Relaxed structures: Nb(110) on TiN(001) (rock salt structure)

The metal film is strained to fit the substrate, and the learned potential PET-MAD placed it. DFT then relaxed the substrate's upper half and the film's two nearest planes, with the rest of the film rigid.

The substrate's slab alone (40 N and 40 Ti atoms), relaxed in r2SCAN+rVV10:
80
Lattice="-5.9753 5.9753 0 -8.9629 -5.9753 0 0 0 27.0594" pbc="T T F"
N -8.963 -2.988 5.5
N -5.976 -2.988 5.5
N -11.951 0 5.5
N -8.963 0 5.5
N -5.976 0 5.5
N -2.988 0 5.5
N 0 0 5.5
N -8.963 2.987 5.5
N -5.976 2.987 5.5
N -2.988 2.987 5.5
Ti -7.469 -4.482 5.66
Ti -10.457 -1.494 5.66
Ti -7.469 -1.494 5.66
Ti -4.482 -1.494 5.66
Ti -10.457 1.493 5.66
Ti -7.469 1.493 5.66
Ti -4.482 1.493 5.66
Ti -1.494 1.493 5.66
Ti -7.469 4.481 5.66
Ti -4.482 4.481 5.66
N -7.469 -4.481 7.657
Ti -8.963 -2.988 7.657
Ti -5.975 -2.988 7.657
N -10.457 -1.494 7.657
N -7.469 -1.494 7.657
N -4.481 -1.494 7.657
Ti -11.95 0 7.657
Ti -8.963 0 7.657
Ti -5.975 0 7.657
Ti -2.988 0 7.657
Ti 0 0 7.657
N -10.457 1.494 7.657
N -7.469 1.494 7.657
N -4.481 1.494 7.657
N -1.494 1.494 7.657
Ti -8.963 2.988 7.657
Ti -5.975 2.988 7.657
Ti -2.988 2.988 7.657
N -7.469 4.481 7.657
N -4.481 4.481 7.657
Ti -7.469 -4.481 9.741
Ti -10.456 -1.494 9.741
Ti -7.469 -1.494 9.741
Ti -4.481 -1.494 9.741
Ti -10.456 1.494 9.741
Ti -7.469 1.494 9.741
Ti -4.481 1.494 9.741
Ti -1.493 1.494 9.741
Ti -7.469 4.481 9.741
Ti -4.481 4.481 9.741
N -8.962 -2.988 9.787
N -5.975 -2.988 9.787
N -11.95 0 9.787
N -8.962 0 9.787
N -5.975 0 9.787
N -2.987 0 9.787
N 0.001 0 9.787
N -8.962 2.988 9.787
N -5.975 2.988 9.787
N -2.987 2.988 9.787
Ti -8.962 -2.987 11.768
Ti -5.975 -2.987 11.768
Ti -11.95 0 11.768
Ti -8.962 0 11.768
Ti -5.975 0 11.768
Ti -2.987 0 11.768
Ti 0.001 0 11.768
Ti -8.962 2.988 11.768
Ti -5.975 2.988 11.768
Ti -2.987 2.988 11.768
N -7.468 -4.481 11.924
N -10.456 -1.494 11.924
N -7.468 -1.494 11.924
N -4.481 -1.494 11.924
N -10.456 1.494 11.924
N -7.468 1.494 11.924
N -4.481 1.494 11.924
N -1.493 1.494 11.924
N -7.468 4.482 11.924
N -4.481 4.482 11.924

The strained film alone (48 Nb atoms), relaxed in r2SCAN+rVV10:
48
Lattice="-5.9753 5.9753 0 -8.9629 -5.9753 0 0 0 27.0594" pbc="T T F"
Nb -8.014 -4.08 14.109
Nb -10.006 -2.089 14.109
Nb -6.769 -1.591 14.109
Nb -3.533 -1.093 14.109
Nb -11.998 -0.097 14.109
Nb -8.761 0.401 14.109
Nb -5.525 0.899 14.109
Nb -2.288 1.397 14.109
Nb -10.753 2.393 14.109
Nb -7.516 2.891 14.109
Nb -4.28 3.389 14.109
Nb -6.271 5.38 14.109
Nb -9.636 -4.33 16.409
Nb -6.399 -3.832 16.409
Nb -11.628 -2.338 16.409
Nb -8.391 -1.84 16.409
Nb -5.154 -1.342 16.409
Nb -1.918 -0.844 16.409
Nb -13.619 -0.346 16.409
Nb -10.383 0.152 16.409
Nb -7.146 0.65 16.409
Nb -3.91 1.147 16.409
Nb -9.138 2.641 16.409
Nb -5.901 3.139 16.409
Nb -8.019 -4.082 18.785
Nb -10.011 -2.09 18.785
Nb -6.774 -1.592 18.785
Nb -3.538 -1.094 18.785
Nb -12.003 -0.098 18.785
Nb -8.766 0.4 18.785
Nb -5.53 0.898 18.785
Nb -2.293 1.395 18.785
Nb -10.758 2.391 18.785
Nb -7.521 2.889 18.785
Nb -4.285 3.387 18.785
Nb -6.276 5.379 18.785
Nb -9.638 -4.331 21.115
Nb -6.401 -3.833 21.115
Nb -11.629 -2.339 21.115
Nb -8.393 -1.841 21.115
Nb -5.156 -1.343 21.115
Nb -1.919 -0.845 21.115
Nb -13.621 -0.347 21.115
Nb -10.384 0.151 21.115
Nb -7.148 0.649 21.115
Nb -3.911 1.147 21.115
Nb -9.14 2.64 21.115
Nb -5.903 3.138 21.115
